Relaxed structures: Si0.65625Ge0.34375/Si0.78125Ge0.21875 on Si0.75Ge0.25(001)

Each layer is strained to the substrate's lattice, and an alloy is one quasirandom cell.

A superlattice of the two layers (Ge28Si68), relaxed in r2SCAN:
96
Lattice="7.7584 0 0 0 7.7584 0 0 0 32.9267" pbc="T T T"
Si 3.856 0.002 0.649
Si 0.024 0.009 0.683
Ge 3.906 3.882 0.66
Ge 7.733 3.871 0.676
Si 1.955 0.02 2.041
Ge 5.806 0.002 2.029
Ge 1.948 3.861 2.094
Si 5.811 3.878 2.081
Si 1.973 1.903 3.447
Ge 5.784 1.953 3.465
Ge 5.812 5.806 3.48
Ge 1.946 5.859 3.479
Ge 0.032 1.908 4.833
Si 3.847 1.935 4.861
Si 0 5.847 4.856
Si 3.879 5.822 4.886
Si 3.874 0.006 6.22
Ge 0.012 3.902 6.232
Si 3.866 3.872 6.222
Si 0.004 7.736 6.232
Si 5.818 0.021 7.552
Si 1.963 3.886 7.611
Si 5.795 3.859 7.583
Si 1.939 7.751 7.579
Si 1.919 1.933 8.922
Si 5.84 1.925 8.922
Si 1.946 5.826 8.95
Ge 5.811 5.834 8.95
Si 0.002 1.916 10.285
Ge 3.878 1.909 10.294
Si 0.03 5.843 10.313
Si 3.849 5.849 10.322
Si 0.034 0.007 11.667
Ge 3.896 3.903 11.694
Ge 7.742 3.874 11.674
Si 3.846 7.738 11.697
Ge 5.824 7.748 13.03
Si 1.936 0.022 13.066
Ge 1.938 3.858 13.118
Si 5.822 3.89 13.083
Si 1.961 1.903 14.475
Ge 5.795 1.953 14.453
Ge 5.83 5.806 14.495
Ge 1.929 5.859 14.499
Si 3.863 1.91 15.848
Ge 0.018 1.932 15.867
Si -0.001 5.823 15.904
Si 3.88 5.847 15.874
Si 3.887 0.005 17.233
Ge 3.875 3.873 17.228
Si 0.005 3.892 17.252
Si 7.75 7.742 17.251
Si 1.94 0.018 18.567
Si 5.818 0 18.601
Si 1.919 3.859 18.607
Si 5.839 3.877 18.614
Si 1.934 1.925 19.943
Si 5.825 1.934 19.952
Ge 1.936 5.831 19.958
Si 5.823 5.823 19.959
Si 0.004 1.932 21.303
Si 3.876 1.911 21.281
Si 3.901 5.847 21.32
Si 7.737 5.826 21.333
Si 0.021 3.873 22.65
Si 3.883 0.013 22.678
Si 7.755 0.006 22.669
Ge 3.856 3.867 22.657
Si 1.931 0.02 24.016
Si 5.828 0.026 24.022
Si 1.91 3.859 24.041
Ge 5.849 3.855 24.049
Si 1.906 1.932 25.389
Si 5.851 1.907 25.412
Ge 1.931 5.825 25.413
Ge 5.826 5.855 25.437
Si 0 1.931 26.782
Ge 3.878 1.91 26.753
Si 0.005 5.826 26.83
Si 3.874 5.845 26.804
Si 7.752 3.868 28.148
Si 0.003 0.01 28.153
Ge 3.885 3.892 28.171
Si 3.875 7.745 28.171
Si 1.934 0.026 29.499
Si 5.825 0.001 29.504
Si 1.91 3.852 29.513
Si 5.849 3.878 29.545
Si 1.936 1.936 30.872
Si 5.823 1.923 30.871
Ge 1.928 5.822 30.867
Si 5.832 5.836 30.876
Si -0.001 1.91 32.222
Si 3.88 1.918 32.208
Si 3.898 5.843 32.222
Si 7.74 5.848 32.255
